Relaxed structures from a DFT study of HNMe2 adsorbed on Ge(100)-(2×1), with one Cl on each dimer atom

They can include metastable forms and reference structures, such as a clean host or a free molecule. Learned potentials proposed many of the starting structures, and made any amorphous part.

A slab (C2Cl8Ge56H23N), relaxed in r2SCAN+rVV10 with the first 32 atoms held:
90
Lattice="11.3135 0 0 0 11.3135 0 0 0 32" pbc="T T F"
H 3.676 0.848 5.005
H 9.331 0.846 5
H 4.809 1.98 5.005
H 10.467 1.982 5
H 0.846 3.675 5
H 6.505 3.676 5.005
H 1.982 4.811 5
H 7.637 4.809 5.005
H 3.675 6.503 5
H 9.333 6.505 5.005
H 4.811 7.639 5
H 10.465 7.637 5.005
H 0.848 9.333 5.005
H 6.503 9.331 5
H 1.98 10.465 5.005
H 7.639 10.467 5
Ge 2.828 0 5.937
Ge 8.485 0 5.937
Ge 0 2.828 5.937
Ge 5.657 2.828 5.937
Ge 2.828 5.657 5.937
Ge 8.485 5.657 5.937
Ge 0 8.485 5.937
Ge 5.657 8.485 5.937
Ge 1.414 1.414 7.351
Ge 7.071 1.414 7.351
Ge 4.243 4.243 7.351
Ge 9.899 4.243 7.351
Ge 1.414 7.071 7.351
Ge 7.071 7.071 7.351
Ge 4.243 9.899 7.351
Ge 9.899 9.899 7.351
Ge 11.296 0.018 8.756
Ge 8.495 2.817 8.756
Ge 2.808 2.853 8.761
Ge 0.021 5.641 8.751
Ge 5.636 5.678 8.765
Ge 2.86 8.453 8.755
Ge 8.461 8.503 8.761
Ge 5.671 11.296 8.752
Ge 4.245 1.417 10.093
Ge 7.067 4.248 10.109
Ge 9.902 7.065 10.091
Ge 1.427 9.888 10.074
Ge 9.894 1.422 10.227
Ge 1.427 4.272 10.243
Ge 7.039 9.882 10.238
Ge 4.247 7.067 10.266
Ge 0.026 8.469 11.45
Ge 5.657 2.821 11.485
Ge 8.507 5.645 11.482
Ge 2.847 11.285 11.451
Ge 8.457 0 11.647
Ge 0 2.855 11.659
Ge 2.833 5.671 11.743
Ge 5.65 8.471 11.742
Ge 1.46 1.35 12.914
Ge 9.952 9.85 12.909
Ge 7.031 1.474 13.005
Ge 4.294 4.152 13.044
Ge 9.843 4.282 13.026
Ge 7.162 6.988 13.032
Ge 1.364 7.168 13.062
Ge 4.15 9.939 13.058
Ge 5.143 0.514 14.239
Ge 3.314 2.241 14.211
Ge 7.909 3.395 14.235
Ge 9.039 8.012 14.215
Ge 0.441 10.864 14.18
Ge 10.783 6.189 14.253
Ge 2.208 9.102 14.328
Ge 6.019 5.27 14.382
Cl 4.531 7.058 14.934
Cl 11.125 0.205 16.134
Cl 8.646 8.771 16.21
Cl 5.616 0.072 16.305
Cl 2.652 2.588 16.252
Cl 8.487 2.701 16.255
Cl 11.232 5.681 16.314
N 6.142 4.977 16.445
H 8.139 5.684 16.44
H 6.479 4.012 16.508
Cl 2.354 8.903 16.479
H 4.09 4.579 16.78
H 6.896 6.874 16.912
C 7.214 5.838 16.994
C 4.913 5.093 17.265
H 4.664 6.142 17.388
H 7.389 5.581 18.04
H 5.108 4.634 18.237

A slab (C2Cl8Ge56H23N), relaxed in r2SCAN+rVV10 with the first 32 atoms held:
90
Lattice="11.3135 0 0 0 11.3135 0 0 0 32" pbc="T T F"
H 3.676 0.848 5.005
H 9.331 0.846 5
H 4.809 1.98 5.005
H 10.467 1.982 5
H 0.846 3.675 5
H 6.505 3.676 5.005
H 1.982 4.811 5
H 7.637 4.809 5.005
H 3.675 6.503 5
H 9.333 6.505 5.005
H 4.811 7.639 5
H 10.465 7.637 5.005
H 0.848 9.333 5.005
H 6.503 9.331 5
H 1.98 10.465 5.005
H 7.639 10.467 5
Ge 2.828 0 5.937
Ge 8.485 0 5.937
Ge 0 2.828 5.937
Ge 5.657 2.828 5.937
Ge 2.828 5.657 5.937
Ge 8.485 5.657 5.937
Ge 0 8.485 5.937
Ge 5.657 8.485 5.937
Ge 1.414 1.414 7.351
Ge 7.071 1.414 7.351
Ge 4.243 4.243 7.351
Ge 9.899 4.243 7.351
Ge 1.414 7.071 7.351
Ge 7.071 7.071 7.351
Ge 4.243 9.899 7.351
Ge 9.899 9.899 7.351
Ge 11.296 0.016 8.759
Ge 8.501 2.816 8.754
Ge 2.811 2.851 8.757
Ge 0.02 5.64 8.755
Ge 5.633 5.681 8.764
Ge 2.855 8.461 8.759
Ge 8.46 8.506 8.757
Ge 5.677 11.283 8.752
Ge 4.245 1.403 10.079
Ge 7.074 4.252 10.097
Ge 9.903 7.081 10.087
Ge 1.422 9.893 10.09
Ge 9.892 1.417 10.23
Ge 1.438 4.272 10.24
Ge 4.245 7.075 10.265
Ge 7.041 9.87 10.25
Ge 5.672 2.803 11.448
Ge 8.485 5.679 11.47
Ge 0.017 8.475 11.467
Ge 2.838 11.305 11.463
Ge 0.006 2.853 11.65
Ge 2.84 5.677 11.739
Ge 8.462 11.3 11.659
Ge 5.639 8.47 11.763
Ge 1.445 1.355 12.946
Ge 7.016 1.457 12.998
Ge 4.327 4.145 12.987
Ge 9.849 4.313 12.966
Ge 9.954 9.853 12.951
Ge 7.14 6.985 13.073
Ge 1.364 7.164 13.063
Ge 4.139 9.956 13.062
Ge 3.304 2.3 14.204
Ge 8.025 3.312 14.227
Ge 9.044 7.993 14.237
Ge 0.473 10.836 14.221
Ge 5.117 0.535 14.258
Ge 6.171 5.076 14.302
Ge 10.787 6.178 14.254
Ge 2.243 9.067 14.347
Cl 4.29 6.997 14.681
Cl 8.905 2.646 16.107
Cl 11.237 0.141 16.21
Cl 2.645 2.937 16.181
Cl 5.644 0.073 16.312
N 5.774 5.094 16.309
H 4.809 5.436 16.282
Cl 11.219 5.691 16.317
Cl 8.675 8.678 16.265
H 5.43 2.998 16.374
Cl 2.398 8.928 16.503
H 6.4 7.087 16.565
H 7.645 5.855 16.91
C 5.833 3.787 17.004
C 6.591 6.114 17.008
H 6.865 3.56 17.25
H 5.232 3.846 17.912
H 6.32 6.132 18.065

A slab (C2Cl8Ge56H23N), relaxed in r2SCAN+rVV10 with the first 32 atoms held:
90
Lattice="11.3135 0 0 0 11.3135 0 0 0 32" pbc="T T F"
H 3.676 0.848 5.005
H 9.331 0.846 5
H 4.809 1.98 5.005
H 10.467 1.982 5
H 0.846 3.675 5
H 6.505 3.676 5.005
H 1.982 4.811 5
H 7.637 4.809 5.005
H 3.675 6.503 5
H 9.333 6.505 5.005
H 4.811 7.639 5
H 10.465 7.637 5.005
H 0.848 9.333 5.005
H 6.503 9.331 5
H 1.98 10.465 5.005
H 7.639 10.467 5
Ge 2.828 0 5.937
Ge 8.485 0 5.937
Ge 0 2.828 5.937
Ge 5.657 2.828 5.937
Ge 2.828 5.657 5.937
Ge 8.485 5.657 5.937
Ge 0 8.485 5.937
Ge 5.657 8.485 5.937
Ge 1.414 1.414 7.351
Ge 7.071 1.414 7.351
Ge 4.243 4.243 7.351
Ge 9.899 4.243 7.351
Ge 1.414 7.071 7.351
Ge 7.071 7.071 7.351
Ge 4.243 9.899 7.351
Ge 9.899 9.899 7.351
Ge 11.294 0.018 8.756
Ge 8.496 2.819 8.756
Ge 2.81 2.852 8.761
Ge 0.017 5.642 8.752
Ge 5.636 5.678 8.765
Ge 2.86 8.454 8.755
Ge 8.46 8.506 8.762
Ge 5.672 11.293 8.751
Ge 4.247 1.412 10.091
Ge 7.065 4.247 10.11
Ge 9.896 7.069 10.093
Ge 1.425 9.887 10.074
Ge 9.89 1.42 10.227
Ge 1.43 4.275 10.238
Ge 7.04 9.887 10.243
Ge 4.245 7.067 10.266
Ge 2.843 11.288 11.45
Ge 5.667 2.807 11.482
Ge 8.491 5.657 11.485
Ge 0.027 8.467 11.451
Ge 11.312 2.858 11.647
Ge 8.457 0.001 11.66
Ge 2.841 5.664 11.742
Ge 5.641 8.482 11.743
Ge 1.462 1.362 12.909
Ge 9.962 9.854 12.915
Ge 7.03 1.472 13.027
Ge 4.324 4.153 13.032
Ge 9.838 4.284 13.006
Ge 7.16 7.02 13.043
Ge 1.373 7.165 13.057
Ge 4.144 9.95 13.062
Ge 3.3 2.275 14.215
Ge 7.916 3.407 14.236
Ge 10.798 6.172 14.24
Ge 9.07 8 14.212
Ge 0.448 10.873 14.181
Ge 5.123 0.531 14.253
Ge 2.209 9.106 14.328
Ge 6.041 5.296 14.381
Cl 4.253 6.788 14.925
Cl 11.104 0.187 16.134
Cl 2.537 2.665 16.21
Cl 5.629 0.082 16.314
Cl 8.607 2.832 16.257
Cl 11.243 5.699 16.304
Cl 8.718 8.659 16.253
H 5.621 3.177 16.438
N 6.326 5.176 16.445
H 7.291 4.84 16.512
Cl 2.408 8.96 16.479
H 6.717 7.229 16.782
H 4.428 4.419 16.901
C 5.463 4.103 16.99
C 6.203 6.405 17.265
H 5.153 6.651 17.382
H 5.714 3.929 18.037
H 6.656 6.21 18.239

A slab (C2Cl8Ge56H23N), relaxed in r2SCAN+rVV10 with the first 32 atoms held:
90
Lattice="11.3135 0 0 0 11.3135 0 0 0 32" pbc="T T F"
H 3.676 0.848 5.005
H 9.331 0.846 5
H 4.809 1.98 5.005
H 10.467 1.982 5
H 0.846 3.675 5
H 6.505 3.676 5.005
H 1.982 4.811 5
H 7.637 4.809 5.005
H 3.675 6.503 5
H 9.333 6.505 5.005
H 4.811 7.639 5
H 10.465 7.637 5.005
H 0.848 9.333 5.005
H 6.503 9.331 5
H 1.98 10.465 5.005
H 7.639 10.467 5
Ge 2.828 0 5.937
Ge 8.485 0 5.937
Ge 0 2.828 5.937
Ge 5.657 2.828 5.937
Ge 2.828 5.657 5.937
Ge 8.485 5.657 5.937
Ge 0 8.485 5.937
Ge 5.657 8.485 5.937
Ge 1.414 1.414 7.351
Ge 7.071 1.414 7.351
Ge 4.243 4.243 7.351
Ge 9.899 4.243 7.351
Ge 1.414 7.071 7.351
Ge 7.071 7.071 7.351
Ge 4.243 9.899 7.351
Ge 9.899 9.899 7.351
Ge 11.294 0.019 8.757
Ge 2.809 2.848 8.757
Ge 8.505 2.809 8.757
Ge 0.02 5.637 8.758
Ge 5.638 5.676 8.758
Ge 2.848 8.465 8.757
Ge 8.466 8.503 8.758
Ge 5.676 11.294 8.757
Ge 4.243 1.414 10.092
Ge 7.071 4.242 10.093
Ge 9.9 7.07 10.094
Ge 1.415 9.899 10.093
Ge 9.901 1.415 10.242
Ge 1.415 4.242 10.243
Ge 4.241 7.068 10.244
Ge 7.07 9.898 10.242
Ge 2.83 0 11.466
Ge 5.655 2.829 11.466
Ge 8.486 5.655 11.468
Ge 0.002 8.483 11.466
Ge 8.486 -0.001 11.692
Ge 0.002 2.83 11.699
Ge 2.827 5.654 11.702
Ge 5.656 8.482 11.695
Ge 1.482 1.352 13.009
Ge 7.006 1.474 13.002
Ge 4.305 4.175 13.014
Ge 9.839 4.308 13.013
Ge 7.134 7.006 13.007
Ge 1.348 7.132 13.014
Ge 9.959 9.832 13.002
Ge 4.18 9.961 13.006
Ge 5.144 0.511 14.265
Ge 3.359 2.296 14.27
Ge 7.963 3.345 14.256
Ge 6.181 5.133 14.262
Ge 10.782 6.187 14.271
Ge 8.996 7.972 14.267
Ge 2.306 9.008 14.261
Ge 0.52 10.79 14.252
Cl 0.003 0.003 16.279
Cl 2.839 2.815 16.292
Cl 8.478 2.811 16.28
Cl 5.672 5.651 16.286
Cl 11.301 5.664 16.293
Cl 2.822 8.499 16.285
Cl 8.44 8.566 16.256
Cl 5.722 11.272 16.261
H 8.66 11.305 17.55
N 8.366 10.999 18.47
H 6.979 1.248 18.603
H 9.951 9.636 18.578
C 7.781 0.802 19.192
C 9.498 10.425 19.178
H 8.509 1.592 19.444
H 10.278 11.162 19.431
H 7.352 0.439 20.128
H 9.148 9.982 20.114
